Relaxed point defects in CdSc2S4 (Fd-3m)

Each is one defect in a periodic cell, named by the atoms that it adds and removes. Nearby atoms may have rearranged, and its site needn't be the most stable one. Unless it was free, the lattice is the bulk crystal's, which may come from another functional.

In in place of one Cd atom (Cd7InS32Sc16, charge +1), loosely relaxed in r2SCAN:
56
Lattice="0 0 10.7738 0 -10.7738 0 10.7738 0 0" pbc="T T T"
Sc 5.41 -10.771 -0.001
Sc 8.062 -8.082 0.001
Sc 0.006 -5.365 0
Sc 2.692 -2.712 -0.001
S 7.974 -10.661 0.108
S 5.496 -8.189 0.106
S 2.585 -5.277 0.108
S 0.111 -2.8 0.105
In 1.354 -9.43 1.339
Cd 6.74 -4.044 1.339
S 5.497 -10.664 2.58
S 7.973 -8.189 2.582
S 0.11 -5.275 2.581
S 2.588 -2.799 2.58
Sc 8.063 -10.769 2.688
Sc 5.405 -8.082 2.688
Sc 2.692 -5.364 2.687
Sc 0.004 -2.709 2.688
S 2.763 -8.005 2.763
S 5.267 -5.505 2.794
S 8.202 -2.571 2.794
S 10.704 -0.067 2.764
Cd 9.413 -6.716 4.053
Cd 4.051 -1.354 4.054
S 5.267 -7.976 5.264
S 2.799 -5.509 5.26
S 10.674 -2.57 5.264
S 8.206 -0.104 5.26
Sc 0.005 -10.769 5.405
Sc 2.692 -8.082 5.404
Sc 5.387 -5.389 5.382
Sc 8.085 -2.691 5.382
S 2.585 -10.661 5.493
S 0.11 -8.188 5.494
S 7.968 -5.271 5.498
S 5.502 -2.806 5.497
Cd 6.74 -9.431 6.726
Cd 1.353 -4.044 6.726
S 0.112 -10.664 7.969
S 2.587 -8.189 7.97
S 5.502 -5.274 7.964
S 7.97 -2.806 7.964
Sc 2.694 -10.77 8.056
Sc 0.004 -8.082 8.06
Sc 8.085 -5.389 8.079
Sc 5.387 -2.691 8.08
S 8.202 -7.977 8.2
S 10.673 -5.506 8.199
S 2.796 -2.571 8.198
S 5.269 -0.101 8.198
Cd 4.052 -6.716 9.415
Cd 9.412 -1.354 9.415
S 10.703 -8.006 10.702
S 8.206 -5.509 10.666
S 5.268 -2.572 10.67
S 2.772 -0.075 10.693

In in place of one Cd atom (Cd7InS32Sc16, charge -1), relaxed in r2SCAN:
56
Lattice="0 0 10.7738 0 -10.7738 0 10.7738 0 0" pbc="T T T"
Sc 8.082 -8.088 0.006
Sc 0.009 -5.388 0.006
Sc 2.696 -2.707 0.014
Sc 5.4 -0.004 0.013
S 7.982 -10.675 0.115
S 5.506 -8.198 0.115
S 2.596 -5.288 0.114
S 0.116 -2.813 0.114
In 1.34 -9.42 1.372
Cd 6.74 -4.046 1.359
S 5.506 -10.675 2.593
S 7.989 -8.201 2.59
S 0.119 -5.295 2.591
S 2.597 -2.813 2.594
Sc 5.409 -8.086 2.703
Sc 2.703 -5.389 2.701
Sc 0.006 -2.716 2.703
Sc 8.083 -0.01 2.701
S 2.827 -7.98 2.814
S 5.281 -5.504 2.809
S 8.197 -2.587 2.809
S 10.675 -0.135 2.813
Cd 9.428 -6.734 4.056
Cd 4.055 -1.361 4.054
S 5.282 -7.982 5.286
S 2.802 -5.503 5.286
S 10.677 -2.588 5.286
S 8.196 -0.109 5.286
Sc 2.703 -8.087 5.402
Sc 5.386 -5.399 5.391
Sc 8.094 -2.693 5.391
Sc 0.008 -0.011 5.402
S 2.595 -10.674 5.501
S 0.119 -8.201 5.496
S 7.975 -5.28 5.511
S 5.508 -2.814 5.51
Cd 6.739 -9.432 6.746
Cd 1.352 -4.045 6.746
S 0.116 -10.676 7.978
S 2.597 -8.197 7.978
S 5.507 -5.282 7.976
S 7.977 -2.814 7.976
Sc 0.007 -8.087 8.075
Sc 8.093 -5.399 8.098
Sc 5.39 -2.696 8.095
Sc 2.696 -0.002 8.083
S 8.198 -7.981 8.203
S 10.676 -5.505 8.203
S 2.805 -2.583 8.207
S 5.278 -0.112 8.207
Cd 4.053 -6.737 9.43
Cd 9.43 -1.358 9.431
S 10.674 -7.979 10.657
S 8.198 -5.504 10.682
S 5.279 -2.585 10.68
S 2.8 -0.108 10.682

In in place of one Cd atom (Cd7InS32Sc16, atomic moments summing to 0.6 μB), relaxed in r2SCAN:
56
Lattice="0 0 10.7738 0 -10.7738 0 10.7738 0 0" pbc="T T T"
Sc 5.404 -10.769 0.001
Sc 8.07 -8.082 -0.001
Sc 0.005 -5.373 -0.001
Sc 2.691 -2.706 0.001
S 7.975 -10.664 0.106
S 5.499 -8.189 0.104
S 2.588 -5.277 0.105
S 0.111 -2.803 0.103
In 1.346 -9.422 1.347
Cd 6.737 -4.04 1.344
S 5.5 -10.666 2.58
S 7.976 -8.19 2.58
S 0.112 -5.278 2.58
S 2.59 -2.803 2.581
Sc 8.071 -10.771 2.688
Sc 5.402 -8.081 2.689
Sc 2.693 -5.373 2.688
Sc 0.004 -2.705 2.689
S 2.786 -7.991 2.777
S 5.271 -5.501 2.796
S 8.197 -2.573 2.796
S 10.69 -0.09 2.777
Cd 9.418 -6.721 4.048
Cd 4.051 -1.354 4.048
S 5.27 -7.974 5.268
S 2.798 -5.503 5.267
S 10.671 -2.573 5.268
S 8.198 -0.102 5.267
Sc 0.004 -10.771 5.396
Sc 2.693 -8.082 5.396
Sc 5.385 -5.39 5.38
Sc 8.087 -2.688 5.381
S 2.588 -10.664 5.492
S 0.111 -8.189 5.491
S 7.968 -5.271 5.498
S 5.503 -2.806 5.497
Cd 6.737 -9.426 6.73
Cd 1.348 -4.04 6.73
S 0.111 -10.666 7.966
S 2.59 -8.189 7.966
S 5.502 -5.273 7.963
S 7.97 -2.806 7.964
Sc 2.692 -10.769 8.063
Sc 0.004 -8.081 8.064
Sc 8.086 -5.39 8.082
Sc 5.385 -2.689 8.081
S 8.198 -7.975 8.197
S 10.671 -5.502 8.197
S 2.797 -2.573 8.198
S 5.27 -0.102 8.197
Cd 4.051 -6.722 9.416
Cd 9.418 -1.354 9.416
S 10.69 -7.992 10.679
S 8.199 -5.503 10.668
S 5.27 -2.573 10.668
S 2.78 -0.084 10.685
